Relaxed structures from a DFT study of Au on Si's site in Si3N4 (P63/m)

They can include metastable forms and reference structures, such as a clean host or a free molecule. Learned potentials proposed many of the starting structures, and made any amorphous part.

A periodic cell (AuN96Si71, charge -3), relaxed in HSE06:
168
Lattice="0 -13.173 0 11.4082 -6.5865 0 -3.8027 6.5865 11.6245" pbc="T T T"
Au 11.205 -17.571 0.353
N 8.596 -15.325 0.728
Si 5.418 -14.707 0.712
Si 2.431 -14.289 0.729
Si 10.05 -14.338 0.726
N 5.233 -12.973 0.723
N 9.007 -11.172 0.72
Si 7.418 -10.506 0.72
N 4.832 -8.801 0.729
N 7.601 -8.791 0.724
N 0.032 -8.586 0.746
Si 1.574 -8.091 0.731
Si 9.183 -8.079 0.726
Si 6.213 -7.761 0.732
N 8.911 -6.381 0.719
N 1.532 -6.315 0.73
Si 3.545 -3.879 0.741
N 3.804 -2.176 0.731
N 1.02 -2.148 0.729
N 1.752 -11.143 0.774
N 5.071 -4.671 0.75
Si 7.828 -15.871 2.166
N 6.221 -15.162 2.183
N 2.429 -13.39 2.215
N 9.937 -13.357 2.193
Si 5.23 -12.034 2.188
Si 9.819 -11.651 2.176
Si 2.297 -11.648 2.226
N 6.639 -11.033 2.169
Si 4.021 -9.269 2.192
N 2.469 -8.525 2.189
N 10.03 -8.534 2.181
N 6.162 -6.808 2.182
Si 1.389 -5.415 2.178
Si 8.939 -5.429 2.212
Si 5.967 -5.081 2.177
N 0 -4.377 2.178
N 7.532 -4.402 2.179
N 2.75 -4.345 2.212
Si 0.207 -2.659 2.178
N 3.898 -10.982 2.286
N 10.232 -17.618 2.392
N 8.597 -15.33 3.638
Si 5.404 -14.705 3.633
Si 10.025 -14.339 3.613
N 5.243 -12.983 3.644
N 9.001 -11.175 3.633
Si -0.23 -10.524 3.618
Si 7.406 -10.511 3.625
N 4.833 -8.762 3.649
N 7.595 -8.802 3.624
Si 1.582 -8.12 3.612
Si 9.178 -8.114 3.641
Si 6.228 -7.744 3.639
N 1.411 -6.378 3.628
N 5.149 -4.635 3.645
N 1.014 -2.166 3.64
Si 2.427 -1.156 3.65
N 1.401 -11.193 3.657
N -0.004 -8.787 3.664
N 8.902 -6.427 3.669
Si 3.583 -3.9 3.652
N 3.808 -2.194 3.67
Si 5.189 -12.023 5.092
Si 2.209 -11.645 5.103
N 3.809 -10.981 5.122
N 6.598 -11.012 5.068
Si 4.012 -9.262 5.087
N 2.427 -8.556 5.08
N -1.408 -6.794 5.077
N 6.187 -6.792 5.09
Si 1.381 -5.44 5.08
Si 8.997 -5.435 5.081
Si -1.578 -5.07 5.072
Si 6.017 -5.069 5.083
N 0.011 -4.391 5.076
N 2.777 -4.408 5.101
N 7.606 -4.391 5.091
Si 0.208 -2.674 5.087
Si 7.815 -2.676 5.081
N -1.374 -1.97 5.091
N 6.222 -1.986 5.097
N 2.397 -0.205 5.104
N -1 2.149 5.132
N 8.615 -15.338 6.537
N 5.209 -12.968 6.544
N 9.002 -11.195 6.51
Si 7.41 -10.51 6.521
N -0.008 -8.788 6.542
N 4.817 -8.754 6.536
N 7.606 -8.786 6.514
Si 1.581 -8.12 6.527
Si 9.193 -8.105 6.546
Si -1.381 -7.742 6.527
Si 6.227 -7.743 6.541
N 1.411 -6.39 6.532
N 5.178 -4.612 6.534
Si 3.592 -3.913 6.545
N 1.017 -2.174 6.539
Si 5.391 -1.515 6.544
N 1.383 -11.201 6.565
Si -0.211 -10.507 6.553
N 9.007 -6.382 6.55
N 3.798 -2.197 6.556
Si 2.42 -1.151 6.551
N 6.632 -11.029 7.94
Si 5.213 -12.004 8.013
N 3.812 -10.969 8.021
Si 4.004 -9.245 7.989
N 2.403 -8.584 7.973
N -1.404 -6.791 7.975
N 6.203 -6.78 7.98
Si 1.379 -5.443 7.988
Si -1.594 -5.062 7.976
Si 6.019 -5.063 7.985
N 0.008 -4.397 7.958
N 2.788 -4.427 7.991
N 7.606 -4.384 7.989
Si 0.203 -2.68 7.991
Si 7.817 -2.67 7.991
N -1.374 -1.963 7.995
N 6.226 -1.978 7.993
N 2.389 -0.205 8
Si -2.426 1.153 7.999
Si 2.218 1.525 8.015
N -1.041 2.193 7.999
N 0.005 -8.771 9.431
N 7.593 -8.761 9.406
N 4.744 -8.652 9.408
Si -1.374 -7.729 9.439
Si 6.206 -7.731 9.449
N 1.438 -6.397 9.434
N -2.412 -4.603 9.41
N 5.191 -4.592 9.43
Si 3.596 -3.927 9.443
N 1.023 -2.184 9.43
Si 5.376 -1.538 9.444
Si 2.414 -1.165 9.446
N 5.134 0.156 9.423
N 1.313 1.936 9.44
Si -0.235 2.699 9.442
N -2.788 4.427 9.441
Si 7.357 -10.492 9.49
Si 1.614 -8.125 9.453
N 3.787 -2.216 9.45
Si -2.225 -1.523 9.464
N -2.388 0.217 9.454
N 6.01 -10.718 10.494
N 0.066 -4.394 10.805
N 3.629 -11.015 10.934
Si 4.091 -9.346 10.884
N 2.442 -8.589 10.893
N -1.387 -6.789 10.88
N 6.144 -6.766 10.883
Si 1.406 -5.442 10.887
Si 6.019 -5.062 10.89
Si -1.56 -5.041 10.896
N 2.822 -4.441 10.897
N 7.609 -4.375 10.893
Si 0.21 -2.685 10.891
Si 7.816 -2.658 10.901
N 6.225 -1.963 10.9
N -1.345 -1.941 10.891
N 2.335 -0.233 10.903
Si -2.411 1.172 10.907
Si 5.029 1.157 10.858
Si 2.09 1.488 10.917
N -1.048 2.242 10.892

A periodic cell (AuN96Si71, charge +1, net moment 2 μB), relaxed in HSE06:
168
Lattice="0 -13.173 0 11.4082 -6.5865 0 -3.8027 6.5865 11.6245" pbc="T T T"
N 11.103 -15.45 0.361
Si 11.099 -17.193 0.663
N 8.51 -15.329 0.728
Si 5.373 -14.715 0.74
Si 9.839 -14.261 0.671
N 5.225 -12.989 0.737
N 8.985 -11.187 0.726
N 1.403 -11.009 0.74
Si 7.395 -10.495 0.729
N 4.884 -8.804 0.731
N 7.62 -8.785 0.73
Si 9.207 -8.118 0.722
Si 6.248 -7.74 0.732
N 8.987 -6.394 0.723
N 5.153 -4.628 0.736
Si 3.566 -3.923 0.735
N 1.02 -2.181 0.723
N 3.777 -2.2 0.73
Si 2.409 -1.147 0.724
N 1.279 -6.377 0.773
Au 1.487 -8.401 0.942
N 9.97 -13.389 2.146
N 10.382 -17.599 2.159
Si 7.774 -15.857 2.198
N 6.196 -15.164 2.2
N 2.363 -13.35 2.166
Si 5.205 -12.037 2.183
Si 2.244 -11.624 2.2
Si 9.817 -11.645 2.173
N 3.833 -10.98 2.18
N 6.596 -11.001 2.182
Si 4.166 -9.282 2.237
N 10.052 -8.545 2.17
N 6.201 -6.803 2.197
Si 1.369 -5.433 2.226
Si 8.951 -5.445 2.173
Si 5.99 -5.079 2.189
N -0.004 -4.388 2.195
N 2.773 -4.42 2.196
N 7.585 -4.398 2.179
Si 0.218 -2.674 2.179
N 2.76 -8.364 2.43
N 0.066 -8.769 3.51
N 8.642 -15.36 3.622
Si 5.376 -14.698 3.647
Si 10.042 -14.331 3.604
N 5.212 -12.973 3.636
N 1.393 -11.182 3.633
N 8.983 -11.214 3.626
Si -0.192 -10.495 3.611
Si 7.402 -10.495 3.636
N 7.65 -8.783 3.639
Si 9.226 -8.099 3.623
N 9.02 -6.375 3.626
N 5.166 -4.62 3.644
Si 3.581 -3.91 3.646
N 1.018 -2.171 3.63
N 3.784 -2.189 3.635
Si 2.409 -1.142 3.63
N 4.961 -8.85 3.71
Si 1.68 -8.049 3.711
Si 6.279 -7.742 3.661
N 1.37 -6.357 3.686
Si 5.19 -12.021 5.084
Si 2.217 -11.648 5.098
N 3.808 -10.981 5.095
N 6.6 -11.009 5.085
Si 4.049 -9.273 5.119
N -1.394 -6.803 5.064
N 6.217 -6.787 5.105
Si 1.37 -5.411 5.125
Si 8.99 -5.418 5.074
Si -1.588 -5.072 5.077
Si 6.016 -5.062 5.092
N -0.008 -4.378 5.103
N 2.778 -4.403 5.102
N 7.608 -4.383 5.078
Si 0.215 -2.667 5.087
Si 7.821 -2.669 5.084
N -1.362 -1.955 5.076
N 6.232 -1.972 5.085
N 2.386 -0.199 5.084
N -1.011 2.198 5.061
N 2.468 -8.54 5.154
N 8.63 -15.345 6.534
N 5.207 -12.973 6.53
N 1.369 -11.201 6.54
N 8.982 -11.212 6.53
Si -0.211 -10.494 6.533
Si 7.399 -10.507 6.533
N 0.006 -8.778 6.514
Si 9.202 -8.095 6.516
Si -1.377 -7.739 6.53
N 9.018 -6.37 6.524
N 5.177 -4.616 6.541
Si 3.591 -3.909 6.549
N 1.023 -2.174 6.537
N 3.804 -2.193 6.544
Si 5.396 -1.523 6.537
Si 2.423 -1.152 6.538
N 4.836 -8.771 6.576
N 7.611 -8.784 6.568
Si 1.598 -8.098 6.575
Si 6.227 -7.741 6.553
N 1.399 -6.376 6.565
Si 5.164 -12.031 7.98
N 3.791 -10.982 7.997
N 6.581 -11.015 7.98
Si 4.003 -9.27 8.006
N 2.417 -8.566 8.02
N -1.412 -6.789 7.986
N 6.191 -6.791 8.003
Si 1.379 -5.429 8.012
Si -1.585 -5.065 7.979
Si 6.013 -5.057 7.991
N -0.001 -4.388 8.006
N 2.784 -4.417 7.999
N 7.604 -4.387 7.986
Si 0.214 -2.673 7.988
Si 7.819 -2.672 7.986
N -1.375 -1.964 7.957
N 6.236 -1.971 7.984
N 2.39 -0.202 7.99
Si -2.43 1.159 7.982
Si 2.197 1.519 7.998
N -1.027 2.179 7.984
Si 7.385 -10.546 9.424
Si -1.402 -7.725 9.447
Si 6.181 -7.735 9.447
N -2.422 -4.607 9.434
N 5.181 -4.58 9.432
Si 3.585 -3.909 9.445
N 1.066 -2.206 9.426
Si -2.199 -1.513 9.407
Si 5.396 -1.541 9.434
Si 2.439 -1.151 9.439
N -2.429 0.198 9.431
N 5.165 0.176 9.419
N 1.352 1.966 9.448
N -2.79 4.414 9.443
N -0.032 -8.78 9.454
N 4.807 -8.784 9.465
N 7.585 -8.799 9.502
Si 1.563 -8.117 9.456
N 1.404 -6.391 9.457
N 3.805 -2.201 9.45
Si -0.236 2.67 9.45
N -1.25 -1.996 10.718
N 6.578 -11.137 10.845
N 3.775 -10.996 10.897
Si 3.956 -9.284 10.893
N 2.383 -8.584 10.902
N -1.451 -6.757 10.911
N 6.105 -6.751 10.864
Si 1.405 -5.458 10.911
Si -1.562 -5.023 10.877
Si 6.001 -5.025 10.884
N 0.034 -4.411 10.919
N 2.796 -4.426 10.902
N 7.607 -4.398 10.898
Si 0.289 -2.705 10.893
Si 7.821 -2.679 10.895
N 6.237 -1.972 10.892
N 2.392 -0.21 10.9
Si -2.441 1.117 10.901
Si 5.12 1.099 10.872
Si 2.177 1.509 10.903
N -1.037 2.145 10.906

A periodic cell (AuN96Si71, net moment 1 μB), relaxed in HSE06:
168
Lattice="0 -13.173 0 11.4082 -6.5865 0 -3.8027 6.5865 11.6245" pbc="T T T"
N 11.03 -15.465 0.47
Si 11.072 -17.149 0.678
N 8.479 -15.305 0.734
Si 5.373 -14.716 0.738
Si 9.858 -14.279 0.683
N 5.225 -12.99 0.735
N 8.988 -11.184 0.724
N 1.395 -10.988 0.742
Si 7.399 -10.497 0.726
N 4.892 -8.807 0.727
N 7.623 -8.786 0.725
Si 9.208 -8.115 0.72
Si 6.249 -7.741 0.729
N 8.979 -6.394 0.722
N 5.153 -4.627 0.733
Si 3.562 -3.925 0.733
N 1.021 -2.18 0.721
N 3.774 -2.199 0.73
Si 2.407 -1.142 0.723
N 1.278 -6.388 0.765
Au 1.467 -8.425 0.913
N 10.382 -17.632 2.177
Si 7.77 -15.854 2.198
N 6.186 -15.17 2.203
N 9.955 -13.377 2.159
N 2.359 -13.343 2.164
Si 5.203 -12.036 2.181
Si 2.238 -11.61 2.196
Si 9.815 -11.646 2.175
N 3.835 -10.98 2.18
N 6.6 -11.008 2.18
Si 4.159 -9.274 2.234
N 10.055 -8.541 2.168
N 6.199 -6.803 2.194
Si 1.363 -5.449 2.211
Si 8.951 -5.449 2.178
Si 5.99 -5.079 2.187
N -0.004 -4.388 2.195
N 2.768 -4.423 2.192
N 7.583 -4.398 2.182
Si 0.219 -2.678 2.176
N 2.762 -8.372 2.422
N 8.64 -15.359 3.623
Si 5.371 -14.7 3.647
Si 10.049 -14.33 3.603
N 5.209 -12.975 3.635
N 1.393 -11.18 3.636
N 8.986 -11.202 3.631
Si -0.198 -10.494 3.615
Si 7.402 -10.495 3.634
N 0.064 -8.773 3.553
N 7.651 -8.785 3.626
Si 9.226 -8.103 3.622
N 9.005 -6.382 3.632
N 5.163 -4.619 3.641
Si 3.576 -3.912 3.641
N 1.02 -2.17 3.626
N 3.778 -2.189 3.636
Si 2.407 -1.137 3.626
N 4.971 -8.858 3.71
Si 1.682 -8.062 3.697
Si 6.28 -7.744 3.659
N 1.371 -6.363 3.68
Si 5.191 -12.021 5.084
Si 2.218 -11.644 5.096
N 3.81 -10.981 5.096
N 6.602 -11.016 5.084
Si 4.053 -9.27 5.116
N -1.397 -6.801 5.068
N 6.213 -6.786 5.101
Si 1.37 -5.418 5.117
Si 8.987 -5.422 5.078
Si -1.589 -5.07 5.078
Si 6.014 -5.062 5.089
N -0.005 -4.38 5.101
N 2.778 -4.406 5.1
N 7.607 -4.383 5.079
Si 0.219 -2.669 5.083
Si 7.823 -2.669 5.082
N -1.355 -1.953 5.072
N 6.232 -1.972 5.085
N 2.387 -0.196 5.082
N -1.013 2.191 5.069
N 2.473 -8.539 5.152
N 8.631 -15.345 6.534
N 5.206 -12.973 6.53
N 1.371 -11.2 6.541
N 8.984 -11.208 6.532
Si -0.212 -10.495 6.535
Si 7.399 -10.503 6.532
N 0.007 -8.778 6.526
N 7.615 -8.785 6.525
Si 9.205 -8.099 6.514
Si -1.375 -7.737 6.531
N 9.015 -6.372 6.526
N 5.178 -4.615 6.539
Si 3.592 -3.911 6.546
N 1.032 -2.178 6.53
N 3.806 -2.194 6.542
Si 5.398 -1.522 6.538
Si 2.426 -1.152 6.534
N 4.841 -8.772 6.576
Si 1.601 -8.101 6.571
Si 6.235 -7.741 6.553
N 1.4 -6.378 6.562
N -1.359 -1.957 7.948
Si 5.17 -12.028 7.98
N 3.794 -10.98 7.996
N 6.585 -11.018 7.977
Si 4.012 -9.266 8.011
N 2.421 -8.565 8.02
N -1.411 -6.786 7.988
N 6.192 -6.792 8.001
Si 1.38 -5.43 8.009
Si -1.585 -5.059 7.983
Si 6.014 -5.064 7.991
N 0.003 -4.387 8.001
N 2.789 -4.421 7.996
N 7.604 -4.387 7.984
Si 0.221 -2.671 7.985
Si 7.822 -2.675 7.985
N 6.24 -1.968 7.983
N 2.393 -0.201 7.986
Si -2.43 1.153 7.987
Si 2.201 1.522 7.997
N -1.028 2.178 7.986
Si 7.388 -10.516 9.424
N 7.603 -8.797 9.416
Si -1.403 -7.72 9.45
N -2.42 -4.603 9.433
N 5.184 -4.581 9.432
Si 3.59 -3.91 9.444
N 1.086 -2.218 9.417
N 3.813 -2.201 9.447
Si -2.206 -1.527 9.404
Si 5.4 -1.537 9.435
Si 2.445 -1.153 9.435
N -2.427 0.195 9.43
N 5.164 0.178 9.418
N 1.353 1.968 9.447
N -2.789 4.416 9.442
N -0.034 -8.779 9.455
N 4.816 -8.782 9.468
Si 1.563 -8.117 9.454
Si 6.219 -7.749 9.452
N 1.404 -6.391 9.454
Si -0.238 2.669 9.452
N -1.237 -1.993 10.708
N 6.591 -11.143 10.845
N 3.78 -10.993 10.897
Si 3.962 -9.276 10.895
N 2.378 -8.588 10.898
N 6.114 -6.756 10.869
N -1.453 -6.749 10.913
Si 1.402 -5.455 10.909
Si -1.569 -5.007 10.882
Si 6.005 -5.038 10.884
N 0.035 -4.407 10.917
N 2.799 -4.43 10.9
N 7.607 -4.397 10.894
Si 0.289 -2.695 10.885
Si 7.822 -2.683 10.894
N 6.242 -1.966 10.891
N 2.393 -0.21 10.896
Si -2.445 1.105 10.905
Si 5.134 1.108 10.872
Si 2.184 1.511 10.902
N -1.04 2.144 10.905

A periodic cell (AuN96Si71, charge -1), relaxed in HSE06:
168
Lattice="0 -13.173 0 11.4082 -6.5865 0 -3.8027 6.5865 11.6245" pbc="T T T"
N 11.067 -15.46 0.472
Si 11.106 -17.142 0.674
N 8.487 -15.302 0.733
Si 5.378 -14.717 0.739
Si 9.889 -14.294 0.685
N 5.236 -12.993 0.739
N 8.987 -11.18 0.725
N 1.36 -11.136 0.734
Si 7.397 -10.495 0.725
N 4.882 -8.818 0.712
N 7.618 -8.782 0.723
Si 9.2 -8.101 0.718
Si 6.231 -7.75 0.723
N 8.975 -6.383 0.721
N 5.151 -4.632 0.733
Si 3.56 -3.923 0.735
N 1.017 -2.17 0.723
N 3.782 -2.201 0.731
Si 2.414 -1.146 0.72
N 1.269 -6.286 0.778
Au 1.469 -8.346 0.995
N 10.379 -17.614 2.176
Si 7.778 -15.851 2.194
N 6.191 -15.169 2.205
N 2.387 -13.363 2.172
N 9.957 -13.372 2.16
Si 5.193 -12.03 2.179
Si 2.223 -11.634 2.178
Si 9.812 -11.641 2.178
N 3.82 -10.98 2.179
N 6.595 -11.004 2.179
Si 4.153 -9.273 2.224
N 10.05 -8.515 2.166
N 6.191 -6.807 2.191
Si 1.346 -5.405 2.211
Si 8.958 -5.436 2.177
Si 5.99 -5.082 2.185
N -0.026 -4.35 2.227
N 2.766 -4.394 2.203
N 7.581 -4.395 2.182
Si 0.21 -2.654 2.181
N 2.802 -8.317 2.446
N 8.642 -15.355 3.623
Si 5.378 -14.694 3.648
Si 10.055 -14.326 3.602
N 5.211 -12.97 3.635
N 1.387 -11.192 3.63
N 8.976 -11.203 3.634
Si -0.197 -10.488 3.612
Si 7.395 -10.491 3.634
N 0.065 -8.769 3.576
N 7.65 -8.781 3.623
Si 9.221 -8.091 3.621
N 8.999 -6.372 3.633
N 5.165 -4.62 3.642
Si 3.58 -3.907 3.646
N 1.018 -2.156 3.632
Si 2.417 -1.14 3.632
N 4.981 -8.875 3.708
Si 1.683 -8.035 3.686
Si 6.274 -7.747 3.656
N 1.358 -6.338 3.681
N 3.789 -2.188 3.651
Si 5.187 -12.017 5.083
Si 2.215 -11.645 5.089
N 3.806 -10.978 5.097
N 6.599 -11.015 5.085
Si 4.049 -9.266 5.11
N 2.472 -8.528 5.148
N -1.399 -6.797 5.069
N 6.208 -6.785 5.098
Si 1.366 -5.408 5.12
Si 8.986 -5.418 5.082
Si -1.593 -5.067 5.08
Si 6.015 -5.062 5.089
N -0.011 -4.371 5.112
N 2.778 -4.401 5.105
N 7.605 -4.379 5.08
Si 0.215 -2.661 5.087
Si 7.826 -2.666 5.081
N 6.237 -1.966 5.087
N -1.358 -1.944 5.067
N 2.394 -0.196 5.086
N -1.013 2.192 5.069
N 8.634 -15.345 6.534
N 5.204 -12.972 6.529
N 1.37 -11.203 6.539
N 8.979 -11.211 6.534
Si -0.213 -10.495 6.535
Si 7.397 -10.501 6.533
N 0.009 -8.779 6.527
N 7.612 -8.783 6.514
Si 9.203 -8.095 6.515
Si -1.371 -7.737 6.529
N 9.01 -6.369 6.528
N 5.179 -4.612 6.54
Si 3.593 -3.909 6.55
N 1.031 -2.175 6.532
N 3.808 -2.193 6.547
Si 5.399 -1.52 6.539
Si 2.425 -1.152 6.538
N 4.839 -8.77 6.572
Si 1.602 -8.097 6.567
Si 6.234 -7.741 6.551
N 1.399 -6.374 6.564
N -1.364 -1.951 7.937
Si 5.17 -12.024 7.98
N 3.793 -10.978 7.994
N 6.579 -11.015 7.974
Si 4.014 -9.264 8.01
N 2.423 -8.566 8.015
N -1.401 -6.79 7.983
N 6.191 -6.791 7.999
Si 1.376 -5.427 8.012
Si -1.59 -5.064 7.987
Si 6.016 -5.065 7.993
N -0.001 -4.386 8.003
N 2.788 -4.421 7.997
N 7.608 -4.391 7.983
Si 0.211 -2.664 7.992
Si 7.825 -2.678 7.987
N 6.243 -1.966 7.984
N 2.395 -0.201 7.988
Si -2.427 1.141 8.002
Si 2.201 1.52 7.996
N -1.027 2.175 7.986
Si 7.387 -10.514 9.426
N -0.024 -8.783 9.444
N 7.599 -8.799 9.39
Si -1.393 -7.724 9.446
N -2.439 -4.642 9.43
N 5.181 -4.584 9.43
Si 3.589 -3.91 9.445
N 1.091 -2.223 9.415
N 3.816 -2.2 9.447
Si -2.191 -1.555 9.431
Si 5.4 -1.53 9.435
Si 2.438 -1.161 9.437
N -2.413 0.188 9.448
N 5.163 0.184 9.417
N 1.354 1.965 9.445
N -2.787 4.421 9.439
N 4.814 -8.775 9.465
Si 1.568 -8.119 9.451
Si 6.228 -7.752 9.453
N 1.416 -6.395 9.452
Si -0.235 2.67 9.451
N -1.298 -2.133 10.696
N 6.579 -11.121 10.844
N 3.776 -10.989 10.894
Si 3.968 -9.272 10.897
N 2.381 -8.588 10.898
N -1.428 -6.77 10.903
N 6.12 -6.757 10.87
Si 1.404 -5.46 10.91
Si -1.576 -5.023 10.886
Si 6.007 -5.039 10.885
N 0.038 -4.434 10.918
N 2.804 -4.436 10.899
N 7.596 -4.375 10.873
Si 0.241 -2.708 10.867
Si 7.818 -2.672 10.892
N 6.24 -1.949 10.892
N 2.391 -0.211 10.894
Si -2.451 1.123 10.919
Si 5.138 1.12 10.872
Si 2.184 1.509 10.901
N -1.04 2.165 10.901

A periodic cell (AuN96Si71, charge -2, net moment 1 μB), relaxed in HSE06:
168
Lattice="0 -13.173 0 11.4082 -6.5865 0 -3.8027 6.5865 11.6245" pbc="T T T"
N 11.054 -15.486 0.546
Si 11.127 -17.137 0.691
N 8.457 -15.276 0.734
Si 5.378 -14.722 0.739
Si 9.909 -14.319 0.701
N 5.249 -12.999 0.737
N 1.349 -11.217 0.723
N 8.992 -11.179 0.726
Si 7.402 -10.497 0.727
N 4.883 -8.829 0.717
N 7.619 -8.783 0.723
Si 9.198 -8.094 0.717
Si 6.225 -7.758 0.725
N 8.967 -6.38 0.721
N 1.308 -6.212 0.743
N 5.148 -4.638 0.731
Si 3.557 -3.925 0.731
N 1.016 -2.168 0.72
N 3.785 -2.204 0.732
Si 2.418 -1.149 0.719
Au 1.541 -8.308 0.961
N 10.385 -17.64 2.188
Si 7.772 -15.848 2.19
N 6.179 -15.179 2.21
N 2.4 -13.374 2.175
N 9.956 -13.371 2.169
Si 5.199 -12.038 2.178
Si 2.221 -11.641 2.168
Si 9.816 -11.646 2.182
N 3.827 -11.001 2.177
N 6.602 -11.012 2.18
Si 4.145 -9.29 2.234
N 10.053 -8.506 2.162
N 6.189 -6.81 2.192
Si 1.35 -5.405 2.191
Si 8.96 -5.435 2.178
Si 5.99 -5.085 2.184
N 2.769 -4.381 2.207
N 7.58 -4.395 2.181
N -0.029 -4.345 2.235
Si 0.21 -2.655 2.179
N 2.798 -8.397 2.525
N 8.629 -15.352 3.623
Si 10.053 -14.331 3.606
N 5.219 -12.973 3.639
N 1.385 -11.203 3.627
N 8.976 -11.201 3.637
Si -0.2 -10.492 3.614
Si 7.395 -10.491 3.636
N 0.037 -8.781 3.631
N 7.657 -8.783 3.62
Si 9.223 -8.09 3.616
N 8.987 -6.375 3.634
N 5.165 -4.623 3.642
Si 3.58 -3.908 3.647
N 1.018 -2.155 3.632
Si 2.419 -1.143 3.632
Si 5.376 -14.697 3.652
N 5.006 -8.897 3.716
Si 1.657 -8.058 3.673
Si 6.277 -7.754 3.657
N 1.357 -6.342 3.669
N 3.79 -2.19 3.664
Si 5.186 -12.013 5.083
Si 2.215 -11.644 5.083
N 3.805 -10.975 5.096
N 6.604 -11.021 5.089
Si 4.035 -9.256 5.102
N -1.407 -6.794 5.073
N 6.207 -6.787 5.099
Si 1.365 -5.418 5.109
Si 8.983 -5.419 5.079
Si -1.593 -5.066 5.082
Si 6.014 -5.065 5.089
N -0.01 -4.373 5.114
N 2.778 -4.404 5.105
N 7.602 -4.379 5.077
Si 0.216 -2.664 5.086
Si 7.824 -2.667 5.079
N 6.233 -1.969 5.092
N -1.356 -1.943 5.062
N 2.397 -0.197 5.087
N -1.015 2.18 5.074
N 2.457 -8.527 5.162
N 8.632 -15.344 6.531
N 5.204 -12.969 6.531
N 1.37 -11.206 6.536
N 8.981 -11.207 6.536
Si -0.213 -10.494 6.531
Si 7.398 -10.5 6.537
N 0.006 -8.779 6.541
N 7.611 -8.783 6.51
Si 9.202 -8.093 6.506
Si -1.371 -7.736 6.528
N 9.001 -6.368 6.523
N 5.178 -4.615 6.54
Si 3.591 -3.912 6.549
N 1.031 -2.176 6.531
N 3.808 -2.194 6.55
Si 5.397 -1.518 6.541
Si 2.424 -1.153 6.537
N 4.835 -8.768 6.57
Si 1.599 -8.096 6.571
Si 6.231 -7.743 6.553
N 1.394 -6.371 6.564
N -1.363 -1.94 7.921
Si 5.173 -12.018 7.981
N 3.795 -10.975 7.992
N 6.583 -11.012 7.979
Si 4.014 -9.259 8.01
N 2.425 -8.562 8.018
N -1.4 -6.788 7.98
N 6.191 -6.793 8.002
Si 1.374 -5.423 8.01
Si -1.59 -5.062 7.99
Si 6.016 -5.068 7.994
N -0.003 -4.382 8.005
N 2.79 -4.422 7.996
N 7.606 -4.388 7.972
Si 0.208 -2.659 7.997
Si 7.824 -2.676 7.984
N 6.243 -1.962 7.985
N 2.399 -0.202 7.987
Si -2.427 1.145 7.995
Si 2.205 1.52 7.991
N -1.026 2.178 7.98
Si 7.392 -10.512 9.438
N -0.018 -8.779 9.43
N 7.603 -8.797 9.392
Si -1.387 -7.726 9.44
N 1.422 -6.392 9.45
N -2.44 -4.651 9.432
N 5.179 -4.592 9.431
Si 3.59 -3.91 9.446
N 1.114 -2.239 9.408
N 3.825 -2.2 9.448
Si -2.186 -1.542 9.424
Si 5.402 -1.522 9.436
Si 2.444 -1.165 9.436
N -2.415 0.203 9.438
N 5.161 0.19 9.417
N 1.359 1.962 9.44
Si -0.226 2.677 9.44
N -2.788 4.429 9.433
N 4.813 -8.772 9.467
Si 1.57 -8.115 9.45
Si 6.234 -7.753 9.464
N -1.27 -2.134 10.638
N 6.585 -11.12 10.85
N 7.586 -4.356 10.845
N 3.776 -10.986 10.894
Si 3.967 -9.266 10.901
N 2.373 -8.595 10.895
N -1.408 -6.784 10.895
N 6.129 -6.763 10.882
Si 1.405 -5.461 10.911
Si -1.577 -5.037 10.891
Si 6.012 -5.047 10.887
N 0.039 -4.442 10.918
N 2.808 -4.437 10.901
Si 0.242 -2.713 10.863
Si 7.815 -2.662 10.887
N 6.241 -1.933 10.892
N 2.39 -0.215 10.894
Si 5.146 1.13 10.875
Si -2.447 1.156 10.906
Si 2.186 1.507 10.9
N -1.034 2.195 10.882
